Relaxed structures from a DFT study of an N vacancy near the interface of Si4O5N2 on Si(001)

They can include metastable forms and reference structures, such as a clean host or a free molecule. Learned potentials proposed many of the starting structures, and made any amorphous part.

A periodic cell (H12N43O108Si308, charge -1), relaxed in HSE06:
471
Lattice="11.5491 11.5491 0 -11.5491 11.5491 0 -0.5436 -0.5228 28.8671" pbc="T T T"
O -0.635 7.271 0.171
O -11.153 11.355 0.346
O 0.401 11.351 0.337
O -0.461 18.96 0.35
O -8.244 11.32 0.36
O 3.309 11.323 0.357
Si -1.24 11.42 0.536
Si -2.255 3.821 0.574
O 5.156 6.009 0.611
Si -6.604 11.242 0.645
Si 10.301 11.399 0.553
Si -2.245 15.381 0.599
O 5.161 17.573 0.628
Si 2.185 3.566 0.675
Si -6.967 7.534 0.703
Si 4.609 7.524 0.672
Si 4.949 11.233 0.65
Si 2.171 15.115 0.693
Si -6.395 14.826 0.837
Si 5.145 14.827 0.839
Si -2.099 19.012 0.88
Si -2.074 7.443 1.011
Si 2.302 7.588 1.03
Si 2.278 19.133 1.046
Si -9.702 11.348 1.153
Si 1.853 11.352 1.151
Si -1.956 13.339 1.846
Si 9.572 13.332 1.84
O -5.966 8.069 1.873
O 5.527 8.051 1.904
Si 1.81 5.532 2.047
Si -1.985 9.573 1.981
Si -6.066 16.774 2.049
Si -1.988 21.087 1.965
Si -6.063 13.003 2.149
Si 5.484 13.002 2.148
Si 5.463 16.771 2.062
Si 1.795 17.079 2.059
Si -2.159 5.507 2.229
Si -2.149 17.115 2.189
Si 5.538 9.648 2.316
Si -6.008 9.66 2.311
Si -9.701 13.379 2.256
Si 1.851 13.374 2.267
Si 1.83 9.417 2.397
Si 1.813 20.966 2.402
Si -3.956 13.273 3.269
Si 7.587 13.269 3.274
Si -0.186 1.858 3.435
Si -4.15 5.589 3.425
Si -0.138 5.559 3.439
Si 7.635 9.645 3.387
Si -3.924 9.651 3.405
Si -0.179 13.405 3.446
Si -4.128 17.149 3.398
Si -0.16 17.107 3.43
Si 3.665 5.559 3.521
Si -0.199 9.45 3.531
Si 3.649 17.107 3.53
Si -0.22 21.012 3.522
Si -7.843 13.269 3.651
Si 3.71 13.267 3.657
Si -7.861 9.563 3.753
Si 3.694 9.566 3.763
Si -4.046 7.602 4.709
Si 7.504 7.603 4.694
Si -4.037 15.207 4.732
Si 7.503 15.191 4.748
Si -0.188 7.494 4.825
Si -0.176 11.442 4.801
Si 11.377 11.444 4.8
Si -3.96 11.487 4.825
Si 7.585 11.473 4.819
Si -0.192 19.049 4.809
Si -0.162 3.704 4.873
Si 3.705 7.51 4.888
Si -7.84 15.234 4.928
Si 3.705 15.232 4.935
Si -0.159 15.262 4.873
Si 3.699 19.062 4.889
Si -7.904 11.443 5.068
Si 3.647 11.445 5.075
Si -2.14 7.529 6.142
Si -2.14 19.079 6.132
Si -2.128 3.698 6.171
Si 1.756 3.684 6.247
Si 1.742 7.531 6.196
Si -5.904 7.554 6.19
Si 5.653 7.553 6.185
Si -5.885 11.426 6.227
Si -2.067 11.443 6.199
Si 5.669 11.423 6.23
Si 9.481 11.442 6.193
Si -5.89 15.223 6.217
Si -2.127 15.249 6.167
Si 5.651 15.22 6.228
Si 1.731 19.083 6.19
Si -9.876 11.44 6.271
Si 1.673 11.432 6.271
Si 1.752 15.229 6.252
Si -2.126 5.628 7.545
Si -2.103 9.477 7.512
Si 1.715 9.471 7.544
Si 9.446 9.476 7.506
Si -2.127 17.181 7.539
Si 1.713 21.023 7.539
Si 1.734 1.784 7.624
Si -5.897 5.627 7.558
Si 1.752 5.628 7.586
Si -5.925 9.482 7.555
Si 5.625 9.477 7.555
Si -5.916 13.319 7.595
Si -2.09 13.344 7.574
Si 1.73 13.329 7.625
Si 5.631 13.313 7.601
Si 9.459 13.338 7.574
Si -5.895 17.176 7.555
Si 1.749 17.18 7.583
Si -0.191 5.633 8.927
Si 3.706 5.634 8.918
Si -7.896 9.498 8.869
Si -4.007 9.491 8.912
Si -0.189 9.486 8.903
Si 3.657 9.495 8.872
Si 7.545 9.489 8.911
Si -7.86 13.307 8.925
Si -4.008 13.309 8.945
Si 3.686 13.3 8.926
Si 7.542 13.308 8.946
Si -4.01 17.181 8.949
Si -0.194 17.185 8.923
Si 3.701 17.185 8.918
Si -0.191 21.036 8.9
Si -0.181 1.78 8.959
Si -4.011 5.632 8.951
Si -0.183 13.33 8.961
Si -0.172 -0.161 10.309
Si -4.024 3.684 10.274
Si -0.171 3.698 10.292
Si -7.886 7.601 10.253
Si -4.015 7.584 10.281
Si -0.172 7.59 10.271
Si 3.664 7.598 10.255
Si 7.535 7.583 10.28
Si -7.884 11.383 10.282
Si -4.022 11.391 10.321
Si -0.173 11.388 10.31
Si 3.665 11.379 10.286
Si 7.529 11.389 10.32
Si -7.857 15.23 10.263
Si -4.024 15.234 10.274
Si 3.688 15.228 10.258
Si -0.173 15.25 10.289
Si -0.173 19.14 10.268
Si -2.108 3.648 11.61
Si 1.775 3.663 11.63
Si -2.084 7.612 11.625
Si 1.748 7.564 11.65
Si -5.965 7.666 11.607
Si 5.586 7.664 11.607
Si -5.945 15.237 11.628
Si -2.108 15.197 11.611
Si 1.772 15.214 11.626
Si 5.602 15.238 11.623
Si 1.748 19.115 11.647
Si -2.083 19.16 11.625
Si -9.783 11.382 11.68
Si -5.981 11.391 11.661
Si -2.09 11.396 11.681
Si 1.765 11.379 11.681
Si 5.57 11.39 11.662
Si 9.461 11.397 11.68
Si -2.064 5.618 12.832
Si -6.009 5.699 12.838
Si 5.541 5.698 12.841
Si -2.061 17.167 12.833
Si -2.101 1.767 13.047
Si 1.749 1.76 13.05
Si 1.757 5.592 12.955
Si -5.983 13.311 13.014
Si -2.104 13.315 13.049
Si 1.743 13.311 13.044
Si 5.566 13.313 13.01
Si 1.759 17.142 12.951
Si -9.746 9.466 13.073
Si -5.932 9.527 13.111
Si -2.101 9.498 13.073
Si 1.801 9.465 13.076
Si 5.618 9.526 13.11
Si 9.45 9.498 13.072
Si -4.03 5.782 14.025
Si -4.027 17.327 14.025
Si -0.212 5.443 14.239
Si -0.206 16.992 14.239
Si 3.694 5.677 14.298
Si 3.695 17.229 14.296
Si -0.18 1.718 14.429
Si -0.154 9.423 14.396
Si -4.066 13.276 14.375
Si -0.183 13.263 14.429
Si 7.485 13.282 14.369
Si -7.877 13.364 14.429
Si 3.667 13.375 14.415
Si -0.15 20.975 14.393
Si -7.838 9.462 14.521
Si 3.71 9.464 14.519
Si -3.992 9.629 14.513
Si 7.558 9.629 14.511
Si -4.22 3.869 15.268
Si -4.22 15.413 15.27
Si -0.129 7.363 15.522
Si -0.116 18.915 15.518
Si -4.015 7.546 15.576
Si -4.011 19.093 15.573
Si 3.602 3.812 15.733
Si 3.598 15.366 15.73
Si -0.27 3.62 15.825
Si -11.734 11.326 15.796
Si -0.197 11.321 15.8
Si -7.823 11.453 15.81
Si 3.717 11.467 15.792
Si -0.266 15.166 15.822
Si -7.81 7.473 15.862
Si 3.734 7.473 15.86
Si 7.618 11.547 16.047
Si -3.936 11.541 16.057
Si -2.49 3.865 16.74
Si -2.486 15.407 16.736
Si -2.066 7.077 16.772
Si -5.932 15.991 16.775
Si 5.613 16.003 16.768
Si -2.054 18.622 16.757
Si -5.763 6.802 16.935
Si 5.783 6.792 16.919
Si 1.684 6.875 16.913
Si 1.693 18.426 16.92
Si -9.808 11.739 17.019
Si 1.733 11.747 17.007
H -9.824 13.238 17.016
H 1.711 13.246 17.005
Si 1.697 4.372 17.056
Si 1.697 15.923 17.059
Si -5.984 11.514 17.31
Si 5.56 11.537 17.278
N -2.264 5.427 17.416
N -2.245 16.972 17.4
Si -1.879 11.514 17.477
Si 9.68 11.519 17.462
O -3.266 2.758 17.754
O -3.26 14.305 17.758
O 5.318 10.127 18.141
O 1.354 7.832 18.215
O -6.201 10.119 18.207
O 1.393 19.381 18.229
O -5.517 15.497 18.32
O 6.023 15.509 18.313
N -1.798 7.634 18.409
O -2.084 10.229 18.446
O 9.5 10.225 18.419
N -5.915 12.898 18.423
N 5.632 12.905 18.414
N -1.766 19.177 18.39
O -1.318 1.113 18.537
O 1.974 3.711 18.543
O -5.251 6.977 18.49
O 6.288 6.965 18.472
O -1.323 12.657 18.547
O 1.975 15.264 18.545
Si -4.658 14.146 18.592
Si 6.881 14.159 18.584
Si -1.845 17.557 18.936
Si -1.863 6.012 18.951
Si 1.823 11.509 19.344
Si -2.17 8.941 19.418
Si -9.712 11.497 19.358
Si -2.152 20.486 19.388
O -0.434 5.453 19.469
O 3.392 8.68 19.513
Si 4.394 9.956 19.486
O -0.426 16.999 19.475
O -8.135 8.671 19.571
Si -7.129 9.947 19.552
N -7.997 11.45 19.608
N 3.538 11.463 19.578
Si 1.79 8.377 19.665
Si 1.809 19.918 19.689
Si -7.02 12.875 19.79
Si 4.522 12.877 19.779
Si -4.407 18.62 19.849
N 1.038 1.488 19.942
Si -4.415 7.071 19.88
N 7.796 8.681 19.942
N 1.031 13.045 19.942
Si -0.685 1.31 20.038
Si 1.912 3.042 20.024
N -3.755 8.674 20.017
N 1.178 9.996 20.038
Si -0.692 12.867 20.049
Si 1.909 14.597 20.027
N -3.073 5.934 20.132
N -10.362 9.987 20.05
O -4.154 13.857 20.092
O 7.375 13.902 20.092
N -3.069 17.479 20.099
N -8.081 14.07 20.572
N 3.468 14.073 20.57
O 1.346 7.11 20.666
O -1.176 9.031 20.749
O 5.393 9.727 20.722
O 7.54 11.275 20.721
O 1.348 18.655 20.682
O -1.178 20.575 20.733
Si 0.433 5.712 20.82
O -6.142 9.715 20.808
O -3.998 11.248 20.835
Si 0.427 17.26 20.837
O -1.407 2.479 20.905
H -5.422 6.848 20.92
H 6.127 6.871 20.887
O -0.932 11.538 20.925
O 10.618 11.532 20.913
O -1.41 14.033 20.919
O 1.312 4.302 20.961
Si 6.992 9.771 20.969
O 1.31 15.85 20.97
Si -4.542 9.744 21.079
Si -0.095 10.188 21.183
Si -4.511 12.741 21.233
Si 7.033 12.747 21.198
Si -0.099 21.728 21.183
N -6.191 12.716 21.334
N 5.355 12.707 21.321
Si -2.545 5.65 21.74
Si -2.553 17.211 21.717
N -0.809 5.889 22.037
N -0.822 17.44 22.044
H -8.652 12.052 22.08
H 2.897 12.061 22.078
Si -7.681 13.149 22.073
Si 3.874 13.153 22.068
O -2.915 4.151 22.215
O -2.92 15.716 22.207
Si -2.306 2.66 22.266
Si -2.308 14.23 22.282
O 7.98 13.195 22.425
O 7.239 9.299 22.495
O -3.575 13.223 22.455
O -3.519 18.257 22.477
O -3.485 6.683 22.562
O -4.256 9.255 22.606
O -11.009 10.339 22.676
O 0.553 10.345 22.673
Si 7.167 7.855 23.218
Si -4.349 7.807 23.328
O -5.936 7.43 23.386
O 5.592 7.427 23.361
O -1.411 2.433 23.58
O -7.607 13.57 23.644
O 3.964 13.574 23.64
O -1.402 13.994 23.59
Si -0.6 6.172 23.731
Si -0.646 17.741 23.749
H 1.2 4.692 23.757
H 1.109 16.211 23.816
O -0.742 7.751 24.105
H -4.679 16.054 24.145
O -0.744 19.333 24.062
Si -10.557 10.866 24.175
Si 1.015 10.879 24.167
N 0.841 5.454 24.315
H -4.484 4.374 24.364
O -1.926 5.55 24.448
O -8.341 8.078 24.374
O 3.255 8.082 24.39
O -9.054 11.476 24.377
O 2.513 11.492 24.37
N 0.785 17.005 24.351
O -1.971 17.16 24.481
O 0.035 0.54 24.6
O 0.043 12.088 24.602
Si -6.857 7.51 24.716
Si 4.742 7.513 24.739
N 7.831 7.868 24.754
N -3.738 7.749 24.927
Si -7.975 12.573 24.921
Si 3.588 12.589 24.922
Si -1.064 1.657 24.953
Si -1.057 13.209 24.958
N -4.514 16.518 25.026
N -4.448 4.953 25.189
N 0.902 9.483 25.152
N 0.859 21.027 25.166
Si -3.178 6.094 25.325
Si -3.305 17.732 25.259
O -6.949 6.028 25.399
Si -0.624 8.756 25.379
O -6.651 11.789 25.426
Si -0.672 20.284 25.38
O 4.642 6.073 25.506
O -1.751 9.904 25.481
O 9.794 9.925 25.497
O 4.903 11.81 25.451
Si -9.377 8.486 25.577
Si 2.216 8.486 25.582
O -2.321 12.458 25.637
O 9.223 12.475 25.646
N -6.184 8.617 25.847
N 5.432 8.631 25.853
O -0.508 2.768 25.976
Si 1.336 5.533 25.97
Si 7.129 8.844 25.983
N -4.278 10.551 26.046
O -0.502 14.309 25.993
Si 1.281 17.091 26.003
Si -4.502 8.831 26.05
N 7.281 10.575 26.068
O -8.502 13.501 26.134
O 3.035 13.519 26.123
Si -5.819 5.147 26.192
O 1.79 7.06 26.221
Si -5.745 16.683 26.206
O 1.761 18.615 26.236
Si -2.647 11.009 26.281
Si 8.908 11.026 26.304
O 2.466 4.454 26.384
O 2.431 16.015 26.406
O -0.649 7.909 26.748
O -8.604 9.344 26.693
O 2.991 9.324 26.712
Si -5.636 11.455 26.666
Si 5.928 11.463 26.682
O -0.749 19.385 26.71
N -6.444 15.221 26.818
N 5.077 15.236 26.821
N -2.677 6.171 26.943
N -0.009 5.238 27.013
Si -8.137 14.841 27.014
Si 3.379 14.851 27.021
N -0.034 16.789 27.079
Si -7.106 9.086 27.206
Si 4.503 9.076 27.206
O -5.096 12.835 27.31
O 6.452 12.857 27.325
Si -0.417 3.6 27.353
O -5.245 6.029 27.438
Si -1.087 6.504 27.435
O 7.749 8.267 27.365
Si -0.431 15.148 27.372
O -4.997 17.387 27.483
Si -3.507 18.166 27.511
O -4.098 8.379 27.562
Si -1.117 18.055 27.616
N -6.462 10.528 27.9
N 5.113 10.526 27.917
O -2.327 11.006 27.874
O 9.227 11.044 27.892
Si -3.915 6.799 27.956
Si -5.503 14.278 27.961
Si 6.041 14.302 27.96
O 4.464 7.862 28.25
O -1.776 15.126 28.228
O 0.666 2.838 28.262
O -1.729 3.563 28.26
O -7.166 7.885 28.266
O 0.624 14.365 28.304
H 1.302 18.836 28.527
O -4.167 3.428 28.555
H 1.208 7.295 28.553
O -4.166 14.894 28.604
N -8.387 14.542 28.728
N 3.146 14.542 28.732
